Relaxed structures from a DFT study of H2S adsorbed on hydroxylated anatase TiO2(001), with 4.7 terminal OH per nm²

They can include metastable forms and reference structures, such as a clean host or a free molecule. Learned potentials proposed many of the starting structures, and made any amorphous part.

A slab (H14O78STi36), relaxed in r2SCAN+rVV10 with the first 63 atoms held:
129
Lattice="11.3252 0 0 0 11.3252 0 0 0 29" pbc="T T F"
H 8.209 0.358 5
H 1.219 0.565 5.51
H 5.074 3.08 5.616
O 7.602 0.597 5.709
H 11.316 2.146 5.725
O 0.296 0.587 5.818
O 3.492 0.589 5.821
H 3.692 1.567 5.768
H 7.426 2.144 5.76
O 11.254 3.138 5.788
O 4.137 3.077 5.883
O 7.269 3.125 5.881
O 0.017 5.879 6.621
O 3.733 5.895 6.627
O 7.56 5.909 6.598
O 11.28 9.149 6.622
O 3.805 9.166 6.598
O 7.571 9.197 6.658
Ti 11.31 4.165 7.205
Ti 3.755 10.856 7.22
Ti 7.536 10.867 7.233
Ti 3.772 4.221 7.28
Ti 7.527 4.213 7.252
Ti 11.322 10.812 7.269
Ti -0.001 7.499 7.414
Ti 3.772 7.538 7.405
Ti 7.549 7.511 7.417
O 9.453 11.131 7.65
O 5.666 11.151 7.643
O 1.909 3.917 7.657
O 9.411 4.004 7.693
O 5.644 4.198 7.778
O 5.663 7.532 7.775
O 9.434 7.519 7.785
O 1.884 7.566 7.78
O 1.871 10.9 7.752
O 3.765 3.738 9.233
O 7.541 3.722 9.218
O 11.323 3.737 9.187
O 7.551 11.246 9.197
O 11.315 11.25 9.237
O 3.781 11.277 9.204
O 3.774 7.502 9.328
O 7.546 7.479 9.333
O 11.324 7.494 9.337
Ti 1.874 3.714 9.639
Ti 9.431 3.734 9.633
Ti 5.655 11.305 9.639
Ti 9.438 11.298 9.65
Ti 5.659 3.75 9.663
Ti 1.887 7.501 9.727
Ti 5.658 7.518 9.728
Ti 9.437 7.51 9.728
Ti 1.89 11.271 9.658
O 1.877 1.839 10.058
O 5.665 1.846 10.059
O 9.434 1.844 10.06
O 1.883 5.615 10.093
O 5.657 5.631 10.125
O 9.435 5.617 10.103
O 1.894 9.389 10.119
O 5.66 9.404 10.093
O 9.427 9.398 10.096
O 5.646 11.284 11.6
O 9.436 11.297 11.638
O 1.868 3.722 11.672
O 5.669 3.722 11.694
O 9.431 3.724 11.68
O 1.886 7.512 11.672
O 5.659 7.516 11.7
O 9.431 7.509 11.686
O 1.884 11.295 11.655
Ti 1.883 9.413 12.04
Ti 5.655 9.408 12.031
Ti 9.431 9.415 12.029
Ti 5.65 1.825 12.074
Ti 1.881 1.859 12.106
Ti 9.432 1.865 12.1
Ti 1.88 5.611 12.098
Ti 5.668 5.587 12.125
Ti 9.437 5.602 12.127
O 3.769 9.416 12.437
O 7.543 9.412 12.424
O 11.32 9.395 12.427
O 7.549 1.814 12.51
O 3.762 1.85 12.528
O 3.779 5.615 12.531
O 11.324 5.602 12.542
O 11.311 1.815 12.552
O 7.543 5.619 12.577
O 5.663 1.384 13.956
O 1.896 6.027 13.994
O 1.878 9.422 13.993
O 9.431 9.415 13.973
O 5.66 9.467 13.982
O 1.886 1.691 14.087
O 9.404 1.701 14.101
O 5.636 5.778 14.118
O 9.454 5.875 14.068
Ti 7.544 9.396 14.346
Ti 11.317 9.414 14.347
Ti 3.77 9.429 14.357
Ti 0 1.436 14.525
Ti 3.787 1.408 14.503
Ti 7.531 1.373 14.467
Ti 0.013 6.105 14.515
Ti 3.773 6.096 14.483
Ti 7.56 6.051 14.555
O 3.807 7.773 15.117
O 7.529 7.764 15.128
O 7.598 11.045 15.143
O 11.29 11.088 15.114
O 11.306 7.801 15.153
O 3.73 11.056 15.165
O 4.13 2.507 15.863
O 7.095 2.496 15.873
H 3.876 3.474 15.948
O 3.43 4.968 15.906
O 0.238 5.052 15.92
O 11.321 2.517 15.991
H 7.465 4.041 15.995
H 0.165 4.051 15.957
O 7.625 5.024 15.99
H 6.131 2.51 16.055
H 2.503 4.988 16.202
H 10.711 2.442 16.767
H 8.309 2.423 17.749
H 9.175 4.141 17.826
S 9.365 2.94 18.406

A slab (H14O78STi36), relaxed in r2SCAN+rVV10 with the first 63 atoms held:
129
Lattice="11.3252 0 0 0 11.3252 0 0 0 29" pbc="T T F"
H 8.209 0.358 5
H 1.219 0.565 5.51
H 5.074 3.08 5.616
O 7.602 0.597 5.709
H 11.316 2.146 5.725
O 0.296 0.587 5.818
O 3.492 0.589 5.821
H 3.692 1.567 5.768
H 7.426 2.144 5.76
O 11.254 3.138 5.788
O 4.137 3.077 5.883
O 7.269 3.125 5.881
O 0.017 5.879 6.621
O 3.733 5.895 6.627
O 7.56 5.909 6.598
O 11.28 9.149 6.622
O 3.805 9.166 6.598
O 7.571 9.197 6.658
Ti 11.31 4.165 7.205
Ti 3.755 10.856 7.22
Ti 7.536 10.867 7.233
Ti 3.772 4.221 7.28
Ti 7.527 4.213 7.252
Ti 11.322 10.812 7.269
Ti -0.001 7.499 7.414
Ti 3.772 7.538 7.405
Ti 7.549 7.511 7.417
O 9.453 11.131 7.65
O 5.666 11.151 7.643
O 1.909 3.917 7.657
O 9.411 4.004 7.693
O 5.644 4.198 7.778
O 5.663 7.532 7.775
O 9.434 7.519 7.785
O 1.884 7.566 7.78
O 1.871 10.9 7.752
O 3.765 3.738 9.233
O 7.541 3.722 9.218
O 11.323 3.737 9.187
O 7.551 11.246 9.197
O 11.315 11.25 9.237
O 3.781 11.277 9.204
O 3.774 7.502 9.328
O 7.546 7.479 9.333
O 11.324 7.494 9.337
Ti 1.874 3.714 9.639
Ti 9.431 3.734 9.633
Ti 5.655 11.305 9.639
Ti 9.438 11.298 9.65
Ti 5.659 3.75 9.663
Ti 1.887 7.501 9.727
Ti 5.658 7.518 9.728
Ti 9.437 7.51 9.728
Ti 1.89 11.271 9.658
O 1.877 1.839 10.058
O 5.665 1.846 10.059
O 9.434 1.844 10.06
O 1.883 5.615 10.093
O 5.657 5.631 10.125
O 9.435 5.617 10.103
O 1.894 9.389 10.119
O 5.66 9.404 10.093
O 9.427 9.398 10.096
O 5.64 11.284 11.607
O 9.458 11.294 11.642
O 1.892 3.722 11.665
O 5.663 3.721 11.695
O 9.394 3.724 11.666
O 1.881 7.513 11.667
O 5.659 7.52 11.699
O 9.45 7.505 11.695
O 1.876 11.294 11.661
Ti 1.874 9.414 12.044
Ti 5.672 9.409 12.031
Ti 9.473 9.412 12.048
Ti 5.644 1.827 12.079
Ti 1.878 1.865 12.1
Ti 9.417 1.866 12.085
Ti 1.881 5.614 12.087
Ti 5.666 5.59 12.122
Ti 9.422 5.593 12.121
O 3.777 9.408 12.438
O 7.564 9.41 12.424
O 3.755 1.828 12.534
O 7.537 1.785 12.491
O 11.307 1.846 12.519
O 3.776 5.621 12.525
O 11.32 5.557 12.518
O 0.015 9.382 12.474
O 7.532 5.638 12.567
O 5.658 1.461 13.986
O 1.891 6.053 13.97
O 1.89 9.401 14.003
O 9.456 9.415 13.992
O 5.675 9.478 13.986
O 1.869 1.763 14.097
O 9.39 1.796 14.078
O 5.625 5.782 14.117
O 9.441 5.753 14.072
Ti 3.802 9.429 14.344
Ti 7.582 9.402 14.335
Ti 0.042 9.386 14.435
Ti 3.776 1.428 14.515
Ti 7.537 1.398 14.466
Ti 11.305 1.511 14.485
Ti 0 6.011 14.48
Ti 3.762 6.101 14.473
Ti 7.55 6.041 14.56
O 11.214 11.173 14.975
O 11.213 7.695 15.072
O 3.804 7.785 15.13
O 7.545 7.762 15.106
O 7.612 11.065 15.117
O 3.705 11.063 15.161
O 4.046 2.49 15.913
O 7.206 2.502 15.908
O 0.343 4.976 15.892
O 3.367 4.968 15.873
H 3.831 3.467 15.975
H 0.15 4.004 16.042
O 7.582 5.059 16.018
O 11.233 2.478 16.079
H 7.525 4.068 16.063
H 2.409 4.933 16.069
H 6.272 2.49 16.186
H 10.55 2.269 16.724
H 1.994 10.44 16.869
H 1.922 8.494 16.999
S 1.048 9.511 17.104
